Relaxed structures from a DFT study of interstitial O at the asymmetric 52.2° grain boundary (3 -4 0)/(2 -11 10) (Σ75) in bcc W

They can include metastable forms and reference structures, such as a clean host or a free molecule. Learned potentials proposed many of the starting structures, and made any amorphous part.

The boundary with its guests taken out again (W292), relaxed in r2SCAN:
292
Lattice="9.507 0 0.0039 -3.169 15.8449 -0.005 1.6802 1.8719 31.3931" pbc="T T T"
W 0.808 6.817 0.158
W 3.973 6.818 0.154
W 7.144 6.817 0.158
W -0.764 4.593 0.464
W 2.404 4.596 0.457
W 5.574 4.596 0.46
W 0.812 2.363 0.761
W 3.986 2.365 0.758
W 7.149 2.365 0.762
W 2.376 0.159 1.112
W 5.541 0.155 1.127
W 8.706 0.158 1.118
W -2.412 13.801 1.445
W 0.759 13.804 1.445
W 3.924 13.796 1.455
W -0.836 11.573 1.747
W 2.338 11.572 1.759
W 5.502 11.577 1.754
W 0.787 9.334 2.056
W 3.952 9.336 2.066
W 7.105 9.337 2.052
W -0.763 7.123 2.391
W 2.407 7.119 2.399
W 5.572 7.131 2.395
W 0.841 4.922 2.661
W 4.013 4.928 2.66
W 7.182 4.926 2.666
W 2.422 2.684 2.938
W 5.59 2.684 2.953
W 8.74 2.676 2.958
W 0.754 0.463 3.353
W 3.937 0.463 3.377
W 7.087 0.461 3.377
W -0.862 14.134 3.677
W 2.3 14.142 3.702
W 5.47 14.138 3.683
W 0.712 11.915 3.923
W 7.047 11.915 3.937
W 3.886 11.89 3.953
W -0.839 9.632 4.197
W 2.4 9.614 4.265
W 5.514 9.644 4.28
W 0.859 7.397 4.681
W 4.027 7.416 4.665
W 7.202 7.407 4.659
W -0.672 5.226 4.902
W 2.499 5.224 4.901
W 5.669 5.25 4.885
W 0.913 3.001 5.031
W 4.086 3.008 5.05
W 7.229 3.002 5.082
W 2.243 0.785 5.608
W 8.538 0.742 5.699
W 5.396 0.756 5.828
W 3.74 14.416 5.992
W 0.592 14.455 6.018
W 6.957 14.494 5.994
W -0.984 12.249 6.107
W 2.193 12.175 6.085
W 5.374 12.267 6.104
W 0.672 9.949 6.204
W 7.08 9.921 6.343
W 3.98 9.91 6.515
W 5.749 7.697 7.023
W 9.034 3.01 7.123
W 4.249 5.415 7.129
W 2.584 7.547 7.136
W -0.569 7.723 7.105
W 2.749 3.028 7.152
W 5.895 3.291 7.232
W 1.05 5.299 7.158
W 7.438 5.514 7.195
W 1.9 9.967 8.304
W -0.84 10.6 8.334
W 6.032 11.315 8.381
W 3.441 12.21 8.367
W 0.731 12.841 8.401
W -1.917 13.546 8.425
W 4.988 14.397 8.41
W 2.265 15.09 8.492
W -0.39 15.869 8.498
W 9.638 0.77 8.667
W 6.958 1.437 8.892
W 4.258 2.147 9.141
W 1.475 3.033 9.325
W 8.352 3.835 9.391
W 5.718 4.513 9.497
W 3.05 5.235 9.477
W 0.435 6.044 9.601
W 7.313 6.744 9.638
W 4.723 7.429 9.641
W 2.156 8.103 10.039
W -0.437 8.847 10.137
W 6.433 9.549 10.181
W 3.846 10.357 10.328
W 1.19 11.156 10.513
W -1.448 11.867 10.571
W 5.42 12.619 10.612
W 2.774 13.382 10.683
W 0.113 14.105 10.735
W 6.982 14.842 10.801
W 4.337 15.575 10.906
W 1.664 16.271 11.035
W 2.168 1.172 11.171
W 9.014 1.917 11.286
W 6.364 2.649 11.406
W 3.698 3.395 11.533
W 1.045 4.16 11.659
W 7.907 4.902 11.752
W 5.267 5.642 11.825
W 2.65 6.35 11.956
W 0.01 7.09 12.091
W 6.892 7.826 12.155
W 4.276 8.568 12.268
W 1.651 9.317 12.426
W -0.989 10.062 12.518
W 5.902 10.8 12.604
W 3.28 11.558 12.71
W 0.626 12.314 12.822
W 7.489 13.054 12.901
W 4.85 13.787 12.989
W 2.2 14.52 13.091
W -0.452 15.257 13.185
W 6.407 15.987 13.285
W 6.923 0.872 13.398
W 4.276 1.612 13.513
W 1.618 2.347 13.628
W 8.475 3.083 13.735
W 5.83 3.825 13.843
W 3.193 4.562 13.955
W 0.548 5.303 14.07
W 7.41 6.042 14.173
W 4.781 6.783 14.268
W 2.154 7.523 14.392
W -0.482 8.262 14.493
W 6.389 9.009 14.592
W 3.767 9.756 14.699
W 1.132 10.504 14.812
W 7.998 11.246 14.911
W 5.362 11.989 15.014
W 2.726 12.729 15.121
W 0.082 13.471 15.224
W 6.943 14.207 15.323
W 4.298 14.941 15.43
W 1.651 15.676 15.536
W -0.996 16.41 15.643
W 9.027 1.299 15.75
W 6.38 2.034 15.857
W 3.733 2.769 15.963
W 1.088 3.502 16.07
W 7.949 4.239 16.169
W 5.305 4.98 16.272
W 2.669 5.72 16.379
W 0.033 6.464 16.481
W 6.899 7.206 16.58
W 4.264 7.953 16.694
W 1.642 8.701 16.801
W 8.513 9.447 16.9
W 5.877 10.186 17.001
W 3.25 10.926 17.125
W 0.621 11.667 17.22
W 7.483 12.407 17.323
W 4.838 13.147 17.438
W 2.201 13.885 17.55
W -0.444 14.627 17.658
W 6.413 15.363 17.765
W 3.755 16.097 17.88
W 1.108 16.837 17.995
W 1.624 1.722 18.108
W 8.483 2.452 18.208
W 5.831 3.189 18.302
W 3.181 3.922 18.404
W 0.542 4.655 18.492
W 7.404 5.395 18.571
W 4.751 6.151 18.683
W 2.129 6.91 18.789
W 9.02 7.648 18.874
W 6.38 8.392 18.967
W 3.755 9.141 19.125
W 1.139 9.884 19.237
W 8.021 10.62 19.301
W 5.381 11.359 19.437
W 2.764 12.068 19.568
W 0.124 12.807 19.641
W 6.986 13.549 19.734
W 4.333 14.314 19.86
W 1.667 15.06 19.987
W -0.983 15.792 20.107
W 5.863 16.537 20.222
W 6.367 1.438 20.358
W 3.694 2.135 20.487
W 1.049 2.868 20.591
W 7.918 3.605 20.658
W 5.257 4.327 20.71
W 2.611 5.09 20.781
W 9.479 5.842 20.822
W 6.841 6.554 20.88
W 4.185 7.353 21.065
W 1.598 8.16 21.212
W 8.468 8.863 21.256
W 5.875 9.606 21.354
W 3.308 10.281 21.752
W 0.718 10.965 21.755
W 7.596 11.666 21.792
W 4.981 12.474 21.916
W 2.313 13.197 21.896
W -0.321 13.875 22.002
W 6.556 14.676 22.068
W 3.773 15.563 22.252
W 1.073 16.273 22.5
W -1.607 16.94 22.726
W 8.421 1.841 22.895
W 5.766 2.619 22.901
W 3.043 3.312 22.983
W 9.948 4.163 22.968
W 7.3 4.868 22.991
W 4.59 5.499 23.026
W 1.999 6.394 23.012
W 8.871 7.109 23.059
W 6.131 7.742 23.089
W 0.593 12.195 24.197
W 6.981 12.41 24.235
W 2.136 14.418 24.161
W 5.282 14.682 24.241
W 8.6 9.987 24.288
W 5.447 10.162 24.257
W 3.782 12.295 24.264
W -1.003 14.699 24.27
W 2.282 10.012 24.37
W 4.051 7.799 24.878
W 0.951 7.788 25.05
W 7.359 7.761 25.189
W 2.657 5.443 25.289
W 5.838 5.535 25.308
W 9.015 5.461 25.286
W 1.074 3.215 25.399
W 4.291 3.293 25.401
W 7.439 3.254 25.375
W 2.635 16.953 25.565
W -0.507 16.967 25.694
W 5.787 16.924 25.785
W 0.802 14.707 26.311
W 3.945 14.701 26.343
W 7.118 14.708 26.361
W 2.362 12.46 26.508
W 5.532 12.485 26.492
W 8.703 12.483 26.491
W 0.829 10.302 26.734
W 4.004 10.293 26.728
W 7.172 10.312 26.712
W 2.517 8.066 27.113
W 5.631 8.096 27.128
W 8.87 8.077 27.195
W 4.145 5.819 27.44
W 0.984 5.794 27.456
W 7.319 5.795 27.47
W 2.561 3.571 27.709
W 5.731 3.568 27.691
W 8.893 3.575 27.716
W 0.944 17.248 28.016
W 4.094 17.247 28.016
W 7.277 17.246 28.039
W -0.709 15.033 28.435
W 2.441 15.025 28.439
W 5.609 15.026 28.455
W 0.849 12.783 28.727
W 4.018 12.782 28.733
W 7.19 12.787 28.732
W 2.459 10.578 28.997
W 5.624 10.59 28.994
W 8.794 10.587 29.002
W 0.926 8.372 29.341
W 4.079 8.374 29.327
W 7.244 8.375 29.336
W 2.528 6.132 29.639
W 5.693 6.138 29.634
W 8.867 6.136 29.646
W 4.107 3.913 29.938
W 7.272 3.905 29.948
W 10.443 3.908 29.948
W -0.675 17.552 30.275
W 2.49 17.554 30.266
W 5.655 17.55 30.281
W 0.882 15.345 30.631
W 4.045 15.344 30.635
W 7.219 15.346 30.632
W 2.457 13.113 30.933
W 5.627 13.114 30.936
W 8.795 13.116 30.929
W 0.887 10.892 31.235
W 4.058 10.892 31.238
W 7.223 10.892 31.235
